Relaxed structures from a DFT study of the aqueous equilibrium [TaO(OH)3(H2O)2] + C4H6O5 ⇌ [Ta(C4H4O5)(OH)3(H2O)] + 2 H2O; ligand, in any protonation state: L-malate

They can include metastable forms and fragments. Learned potentials proposed many of the starting structures.

A dissolved species (4 C, 9 H, 9 O and 1 Ta atoms, singlet), relaxed in B3LYP-D4 in a continuum of water:
23
pbc="F F F"
Ta 0.708 0.864 -1.371
O 0.805 0.002 0.379
C -0.021 -1.058 0.789
C -0.66 -0.796 2.149
C -1.583 0.395 2.205
O -1.955 1.053 1.247
O -1.987 0.658 3.447
C -1.034 -1.327 -0.336
O -0.795 -0.633 -1.41
O -1.946 -2.141 -0.223
H 0.579 -1.981 0.885
H 0.125 -0.663 2.908
H -1.242 -1.678 2.462
O -0.487 2.265 -0.85
O 2.019 -0.928 -1.938
O 0.399 0.914 -3.28
O 2.356 1.847 -1.27
H -2.598 1.421 3.442
H -1.043 2.077 -0.064
H 2.542 -0.858 -2.754
H 2.619 -1.266 -1.253
H -0.08 0.274 -3.826
H 3.279 1.56 -1.339

A dissolved species (4 C, 7 H, 8 O and 1 Ta atoms, singlet), relaxed in B3LYP-D4 in a continuum of water:
20
pbc="F F F"
Ta -1.66 0.001 0.247
O -0.392 -1.285 -0.517
C 0.918 -1.35 -0.008
C 1.818 -0.341 -0.734
C 1.26 1.055 -0.732
O 0.117 1.356 -0.372
O 2.094 1.968 -1.169
C 0.835 -1.025 1.495
O -0.265 -0.398 1.8
O 1.726 -1.303 2.289
H 1.339 -2.358 -0.138
H 1.927 -0.639 -1.79
H 2.831 -0.321 -0.304
O -2.378 0.616 -1.426
O -3.07 -1.17 0.774
O -2.115 1.498 1.367
H 1.671 2.851 -1.174
H -1.918 1.033 -2.169
H -3.154 -2.096 0.495
H -1.583 1.906 2.066

A dissolved species (4 C, 9 H, 9 O and 1 Ta atoms, singlet), relaxed in B3LYP-D4 in a continuum of water:
23
pbc="F F F"
Ta 1.797 -0.575 1.465
O -0.401 0.19 0.922
C -1.179 -0.636 0.051
C -1.945 0.176 -0.983
C -1.097 0.909 -1.99
O 0.123 0.868 -2.065
O -1.828 1.622 -2.838
C -0.239 -1.686 -0.555
O 0.952 -1.742 -0.039
O -0.635 -2.432 -1.444
H -1.913 -1.2 0.65
H -2.589 0.91 -0.475
H -2.625 -0.486 -1.543
O 1.975 1.117 2.414
O 0.952 -1.636 2.864
O 2.183 0.633 -0.369
O 3.432 -1.233 1.559
H 0.01 -1.504 3.056
H -1.248 2.077 -3.479
H 2.547 1.52 -0.216
H 1.264 1.775 2.402
H -0.957 0.597 1.606
H 1.419 0.735 -0.995

A dissolved species (4 C, 11 H, 10 O and 1 Ta atoms, singlet), relaxed in B3LYP-D4 in a continuum of water:
26
pbc="F F F"
Ta -0.139 2.027 -1.384
O -0.603 -1.277 3.096
C 0.263 -0.636 2.181
C 1.053 -1.673 1.362
C 0.15 -2.562 0.547
O 0.183 -3.838 0.908
O -0.571 -2.166 -0.361
C -0.518 0.335 1.293
O 0.195 0.991 0.447
O -1.744 0.433 1.439
H 1.005 -0.028 2.728
H 1.661 -2.278 2.045
H 1.725 -1.145 0.668
O 0.031 3.831 -0.74
O 1.781 1.695 -1.524
O -0.346 -0.118 -2.105
O -1.992 1.837 -0.863
O -0.44 2.426 -3.236
H -1.496 -0.916 2.939
H -0.411 -0.83 -1.415
H -0.42 -4.361 0.344
H 0.884 4.292 -0.735
H -0.693 1.837 -3.963
H 2.311 1.148 -0.927
H -2.223 1.377 -0.025
H 0.353 -0.402 -2.717

A dissolved species with 12 outer waters (4 C, 33 H, 21 O and 1 Ta atoms, singlet), relaxed in B3LYP-D4 in a continuum of water:
59
pbc="F F F"
Ta -0.481 -0.645 -0.67
O -0.759 -1.032 1.237
C -1.724 -1.926 1.746
C -2.561 -1.255 2.835
C -3.194 0.034 2.361
O -3.675 0.164 1.236
O -3.19 0.997 3.254
C -2.54 -2.461 0.559
O -2.097 -2.085 -0.593
O -3.502 -3.218 0.728
H -1.222 -2.802 2.194
H -1.938 -1.061 3.717
H -3.371 -1.936 3.145
O -1.801 0.795 -0.738
O 0.808 -2.435 -0.56
O -0.504 -1.03 -2.577
O 1.028 0.446 -0.56
H -3.587 1.863 2.878
H -2.571 0.718 -0.136
H 1.479 -2.491 -1.294
H 1.358 -2.496 0.283
H -0.906 -1.794 -3.016
H 1.762 0.916 -1.077
O 1.565 4.075 -1.647
H 1.873 4.615 -0.904
H 0.643 3.813 -1.408
O 2.453 -2.486 1.504
H 2.161 -1.741 2.08
H 3.226 -2.145 0.998
O -4.059 3.244 2.306
H -3.248 3.717 1.974
H -4.439 3.824 2.984
O 1.939 -0.266 -3.784
H 2.261 0.485 -3.238
H 1.029 -0.436 -3.456
O 1.278 -0.457 2.989
H 1.635 0.423 2.794
H 0.499 -0.552 2.392
O 5.113 1.053 -0.665
H 5.193 1.469 0.207
H 4.905 0.104 -0.478
O 4.437 -1.599 -0.268
H 5.233 -2.152 -0.248
H 3.933 -1.894 -1.068
O 2.804 1.673 -1.961
H 3.674 1.576 -1.497
H 2.487 2.605 -1.851
O -1.823 4.464 1.38
H -1.08 4.319 1.986
H -1.53 4.077 0.518
O 2.821 -2.364 -2.348
H 2.584 -1.618 -2.965
H 3.057 -3.12 -2.907
O -4.83 -4.038 -1.565
H -4.333 -3.733 -0.77
H -4.289 -3.745 -2.313
O -1.053 3.38 -1.034
H -1.308 2.423 -0.959
H -1.624 3.741 -1.73

A dissolved species with 12 outer waters (4 C, 33 H, 21 O and 1 Ta atoms, singlet), relaxed in B3LYP-D4 in a continuum of water:
59
pbc="F F F"
Ta 0.073 -0.17 -0.776
O 0.005 -0.613 1.153
C -0.816 -1.611 1.711
C -1.604 -1.085 2.908
C -2.491 0.094 2.588
O -2.937 0.302 1.458
O -2.757 0.854 3.622
C -1.681 -2.183 0.581
O -1.37 -1.723 -0.585
O -2.553 -3.036 0.772
H -0.191 -2.45 2.069
H -0.915 -0.812 3.718
H -2.254 -1.886 3.301
O -1.247 1.241 -0.588
O 1.512 -1.858 -0.818
O -0.199 -0.535 -2.648
O 1.627 0.948 -0.82
H -3.35 1.657 3.394
H -1.865 1.102 0.161
H 2.125 -1.844 -1.615
H 2.124 -1.871 -0.033
H -0.772 -1.264 -3.019
H 2.588 0.665 -0.881
O 2.477 2.558 1.293
H 1.975 3.363 1.492
H 2.022 2.135 0.53
O 1.742 -0.179 -4.547
H 1.996 0.754 -4.611
H 1 -0.201 -3.895
O 5.113 2.406 0.49
H 4.201 2.617 0.801
H 5.367 3.147 -0.081
O -3.418 -3.706 -1.834
H -3.141 -3.531 -0.904
H -3.474 -4.67 -1.906
O -4.567 2.413 0.527
H -3.99 2.849 -0.141
H -4.07 1.607 0.78
O 3.29 -1.632 -2.792
H 3.805 -0.973 -2.283
H 2.825 -1.102 -3.484
O 2.084 0.18 2.761
H 1.263 -0.064 2.275
H 2.3 1.067 2.399
O 4.173 0.164 -0.804
H 4.633 0.943 -0.408
H 4.07 -0.484 -0.07
O 3.342 -1.601 1.157
H 2.975 -0.985 1.846
H 3.786 -2.32 1.631
O -2.787 3.396 -1.413
H -2.333 4.221 -1.184
H -2.13 2.687 -1.23
O -4.235 2.941 3.159
H -3.732 3.749 3.345
H -4.389 2.94 2.178
O -1.737 -2.484 -3.674
H -2.302 -2.943 -3.004
H -1.182 -3.182 -4.054

A dissolved species with 12 outer waters (4 C, 31 H, 20 O and 1 Ta atoms, singlet), relaxed in B3LYP-D4 in a continuum of water:
56
pbc="F F F"
Ta -1.551 -1.086 0.84
O -0.357 -2.089 -0.434
C 0.783 -2.728 0.087
C 1.973 -1.759 0.107
C 1.64 -0.446 0.758
O 0.52 -0.177 1.218
O 2.606 0.428 0.803
C 0.429 -3.208 1.504
O -0.615 -2.624 1.995
O 1.106 -4.049 2.1
H 1.054 -3.604 -0.522
H 2.291 -1.541 -0.925
H 2.846 -2.196 0.618
O -1.723 0.399 -0.353
O -3.178 -1.969 0.524
O -1.931 -0.221 2.513
H 2.249 1.341 1.118
H -0.991 1.003 -0.675
H -3.415 -2.583 -0.244
H -1.487 0.607 2.819
O -0.814 2.269 2.903
H -0.951 2.776 3.717
H -1.48 2.617 2.249
O 1.319 5.247 0.707
H 1.998 5.581 0.101
H 0.515 5.123 0.148
O 0.178 2.099 -1.081
H 0.712 2.21 -0.269
H 0.779 1.699 -1.767
O 0.387 -4.514 4.752
H 0.645 -4.362 3.813
H 1.057 -5.124 5.094
O 1.514 2.636 1.469
H 0.712 2.537 2.037
H 1.576 3.591 1.217
O -0.953 4.52 -0.713
H -0.554 3.689 -1.075
H -1.302 5.008 -1.474
O -0.291 -1.195 -2.966
H -0.978 -0.512 -2.997
H -0.269 -1.474 -2.013
O -1.85 -3.473 -3.422
H -2.218 -3.471 -4.318
H -1.29 -2.663 -3.37
O -3.749 -3.572 -1.463
H -4.597 -3.338 -1.871
H -3.08 -3.506 -2.193
O 1.655 0.873 -2.971
H 2.525 0.638 -2.574
H 1.131 0.044 -3.009
O -2.568 2.907 0.943
H -2.463 2.042 0.498
H -2.108 3.543 0.352
O 4.095 0.409 -1.702
H 4.689 1.167 -1.821
H 3.779 0.48 -0.782

A dissolved species with 12 outer waters (4 C, 31 H, 20 O and 1 Ta atoms, singlet), relaxed in B3LYP-D4 in a continuum of water:
56
pbc="F F F"
Ta -1.579 -1.469 -0.207
O -0.159 -2.828 -0.374
C 0.942 -2.772 0.5
C 2.03 -1.842 -0.058
C 1.514 -0.46 -0.358
O 0.301 -0.186 -0.379
O 2.407 0.447 -0.598
C 0.422 -2.246 1.847
O -0.738 -1.698 1.769
O 1.089 -2.31 2.891
H 1.375 -3.773 0.647
H 2.419 -2.262 -1
H 2.882 -1.766 0.633
O -1.8 -1.083 -2.065
O -3.074 -2.583 0.045
O -2.206 0.211 0.551
H 1.961 1.377 -0.758
H -1.292 -0.444 -2.622
H -4.039 -2.349 0.224
H -1.772 0.652 1.345
O -1.061 1.441 2.599
H -0.304 2.004 2.311
H -0.677 0.828 3.268
O -1.396 2.291 -1.181
H -1.759 1.596 -0.584
H -2.057 2.998 -1.215
O 3.594 -3.465 2.912
H 4.212 -2.733 3.058
H 2.702 -3.043 2.895
O 0.374 3.105 -4.91
H 0.065 2.282 -4.464
H 0.786 2.806 -5.735
O 1.312 2.727 -0.861
H 1.627 3.269 -1.635
H 0.338 2.614 -0.983
O 1.126 3.005 1.892
H 1.262 3.037 0.918
H 1.015 3.928 2.162
O 0.034 -0.277 4.515
H 0.445 -1.026 4.025
H 0.764 0.14 4.996
O -5.549 -1.853 0.529
H -5.428 -0.869 0.472
H -6.15 -2.082 -0.196
O -4.889 0.789 0.474
H -5.075 1.236 -0.366
H -3.913 0.634 0.471
O 2.074 4.153 -3.026
H 1.517 3.788 -3.759
H 2.989 3.967 -3.286
O -0.411 0.929 -3.335
H -0.783 1.498 -2.616
H 0.48 0.705 -3.023
O 4.14 -4.723 0.504
H 3.937 -4.241 1.34
H 3.976 -4.075 -0.196
